Relaxed structures: P4/mmm FeNi(001) on P-4m2 AlInP2(001) [zincblende (100)]

5 cells of FeNi(001) on 2 of AlInP2(001), with [2-10] along [110]; the film is strained by +1.3% and +1.3% in the plane and −1.4% along its normal. The learned potential PET-MAD placed the film on the substrate, for up to three pairs of terminations. DFT then relaxed up to 6 Å on each side of the interface, with the rest of the substrate held and the rest of the film rigid, and the same atoms of each slab alone.

The interface (8 Al, 20 Fe, 8 In, 20 Ni and 16 P atoms), relaxed in r2SCAN+rVV10:
72
Lattice="3.9996 3.9996 0 -3.9996 3.9996 0 0 0 48" pbc="T T F"
In -0.004 0.006 6.987
P -0.002 2.36 7.289
P -0.002 5.654 7.288
Al 1.999 2.001 8.649
Al 1.997 5.999 8.647
P -2.015 4.001 9.967
P 2.019 3.999 9.969
In 0 0 11.512
In 0 4 11.512
P 0 2 13.062
P 0 5.999 13.062
Al -2 2 14.356
Al 2 2 14.356
P -2 4 15.65
P 2 4 15.65
In 0 0 17.2
In 0 4 17.2
P 0 2 18.75
P 0 5.999 18.75
Al -2 2 20.044
Al 2 2 20.044
P -2 4 21.338
P 2 4 21.338
In 0.003 4.045 22.88
In -0.005 7.925 22.89
P -0.087 1.992 24.302
P 0.142 5.983 24.515
Al -2.024 5.954 25.323
In -0.866 1.892 26.712
Al 0.425 6.324 26.941
P 2.079 3.364 27.223
P -2.377 4.544 27.205
Fe 0.659 2.359 28.84
Fe 3.819 3.997 28.824
Fe 1.38 4.837 28.809
Fe -1.005 5.604 28.82
Fe -1.761 3.142 28.87
Ni -0.179 3.986 30.535
Ni -0.973 1.576 30.567
Ni 2.22 3.192 30.581
Ni -2.585 4.78 30.591
Ni 0.607 6.381 30.575
Fe 0.611 2.392 32.312
Fe -1.774 3.179 32.313
Fe 3.817 3.982 32.323
Fe 1.413 4.784 32.315
Fe -0.979 5.574 32.315
Ni -0.983 1.582 34.063
Ni 2.217 3.182 34.063
Ni -0.183 3.982 34.063
Ni -2.582 4.782 34.063
Ni 0.617 6.382 34.063
Fe 0.617 2.382 35.806
Fe -1.782 3.182 35.806
Fe 3.817 3.982 35.806
Fe 1.417 4.782 35.806
Fe -0.983 5.582 35.806
Ni -0.983 1.582 37.55
Ni 2.217 3.182 37.55
Ni -0.183 3.982 37.55
Ni -2.582 4.782 37.55
Ni 0.617 6.382 37.55
Fe 0.617 2.382 39.293
Fe -1.782 3.182 39.293
Fe 3.817 3.982 39.293
Fe 1.417 4.782 39.293
Fe -0.983 5.582 39.293
Ni -0.983 1.582 41.036
Ni 2.217 3.182 41.036
Ni -0.183 3.982 41.036
Ni -2.582 4.782 41.036
Ni 0.617 6.382 41.036

The strained slab of P4/mmm FeNi(001) alone (20 Fe and 20 Ni atoms), relaxed in r2SCAN+rVV10:
40
Lattice="3.9996 3.9996 0 -3.9996 3.9996 0 0 0 25.6" pbc="T T F"
Fe 0.615 2.377 6.707
Fe -1.784 3.177 6.707
Fe 3.815 3.977 6.707
Fe 1.415 4.777 6.707
Fe -0.985 5.577 6.707
Ni -0.985 1.577 8.431
Ni 2.215 3.177 8.431
Ni -0.185 3.977 8.431
Ni -2.584 4.777 8.431
Ni 0.615 6.377 8.431
Fe 0.615 2.377 10.186
Fe -1.784 3.177 10.186
Fe 3.815 3.977 10.186
Fe 1.415 4.777 10.186
Fe -0.984 5.577 10.186
Ni -0.984 1.577 11.928
Ni 2.215 3.177 11.928
Ni -0.185 3.977 11.928
Ni -2.584 4.777 11.928
Ni 0.615 6.377 11.928
Fe 0.615 2.377 13.672
Fe -1.784 3.177 13.672
Fe 3.815 3.977 13.672
Fe 1.415 4.777 13.672
Fe -0.984 5.577 13.672
Ni -0.984 1.577 15.415
Ni 2.215 3.177 15.415
Ni -0.185 3.977 15.415
Ni -2.584 4.777 15.415
Ni 0.615 6.377 15.415
Fe 0.615 2.377 17.158
Fe -1.784 3.177 17.158
Fe 3.815 3.977 17.158
Fe 1.415 4.777 17.158
Fe -0.984 5.577 17.158
Ni -0.984 1.577 18.901
Ni 2.215 3.177 18.901
Ni -0.185 3.977 18.901
Ni -2.584 4.777 18.901
Ni 0.615 6.377 18.901

The interface (8 Al, 20 Fe, 8 In, 20 Ni and 16 P atoms), relaxed in r2SCAN+rVV10:
72
Lattice="3.9996 3.9996 0 -3.9996 3.9996 0 0 0 48" pbc="T T F"
In -0.004 0.006 6.886
P -0.002 2.36 7.188
P -0.002 5.654 7.188
Al 1.999 2.001 8.549
Al 1.997 5.999 8.546
P -2.015 4.001 9.866
P 2.019 3.999 9.868
In 0 0 11.411
In 0 4 11.411
P 0 2 12.961
P 0 5.999 12.961
Al -2 2 14.255
Al 2 2 14.255
P -2 4 15.55
P 2 4 15.55
In 0 0 17.099
In 0 4 17.099
P 0 2 18.649
P 0 5.999 18.649
Al -2 2 19.943
Al 2 2 19.943
P -2 4 21.238
P 2 4 21.238
In -0.004 4.043 22.804
In 0.003 7.942 22.767
P 0 1.967 24.247
P -0.101 6.022 24.45
Al -1.985 2 25.56
Al 1.818 2.112 25.788
In -0.73 3.878 27.022
P 1.897 4.156 27.013
P 0.772 0.844 27.707
Ni 3.162 3.93 28.843
Ni -2.413 3.152 28.916
Ni 0.823 4.764 28.93
Ni -1.553 5.596 28.924
Ni -0.003 2.373 29.04
Fe 1.612 3.184 30.695
Fe -0.81 3.996 30.688
Fe -3.193 4.746 30.68
Fe 2.394 5.548 30.685
Fe 0.017 6.368 30.686
Ni 0 2.367 32.411
Ni -2.395 3.169 32.423
Ni 3.207 3.966 32.427
Ni 0.8 4.768 32.432
Ni -1.599 5.57 32.421
Fe 1.603 3.168 34.162
Fe -0.797 3.968 34.162
Fe -3.197 4.768 34.162
Fe 2.403 5.568 34.162
Fe 0.003 6.368 34.162
Ni 0.003 2.369 35.905
Ni -2.397 3.168 35.905
Ni 3.202 3.968 35.905
Ni 0.803 4.768 35.905
Ni -1.597 5.568 35.905
Fe 1.603 3.168 37.649
Fe -0.797 3.968 37.649
Fe -3.197 4.768 37.649
Fe 2.403 5.568 37.649
Fe 0.003 6.368 37.649
Ni 0.003 2.369 39.392
Ni -2.397 3.168 39.392
Ni 3.202 3.968 39.392
Ni 0.803 4.768 39.392
Ni -1.597 5.568 39.392
Fe 1.603 3.168 41.135
Fe -0.797 3.968 41.135
Fe -3.197 4.768 41.135
Fe 2.403 5.568 41.135
Fe 0.003 6.368 41.135

The strained slab of P4/mmm FeNi(001) alone (20 Fe and 20 Ni atoms), relaxed in r2SCAN+rVV10:
40
Lattice="3.9996 3.9996 0 -3.9996 3.9996 0 0 0 25.6" pbc="T T F"
Ni -0.004 2.369 6.763
Ni -2.404 3.169 6.763
Ni 3.195 3.969 6.763
Ni 0.796 4.769 6.763
Ni -1.604 5.569 6.763
Fe 1.595 3.169 8.427
Fe -0.804 3.969 8.427
Fe -3.204 4.769 8.427
Fe 2.395 5.569 8.427
Fe -0.004 6.369 8.427
Ni -0.004 2.369 10.188
Ni -2.404 3.169 10.188
Ni 3.195 3.969 10.188
Ni 0.796 4.769 10.188
Ni -1.604 5.569 10.188
Fe 1.595 3.169 11.928
Fe -0.804 3.969 11.928
Fe -3.204 4.769 11.928
Fe 2.395 5.569 11.928
Fe -0.004 6.369 11.928
Ni -0.004 2.369 13.672
Ni -2.404 3.169 13.672
Ni 3.195 3.969 13.672
Ni 0.796 4.769 13.672
Ni -1.604 5.569 13.672
Fe 1.595 3.169 15.415
Fe -0.804 3.969 15.415
Fe -3.204 4.769 15.415
Fe 2.395 5.569 15.415
Fe -0.004 6.369 15.415
Ni -0.004 2.369 17.158
Ni -2.404 3.169 17.158
Ni 3.195 3.969 17.158
Ni 0.796 4.769 17.158
Ni -1.604 5.569 17.158
Fe 1.595 3.169 18.901
Fe -0.804 3.969 18.901
Fe -3.204 4.769 18.901
Fe 2.395 5.569 18.901
Fe -0.004 6.369 18.901
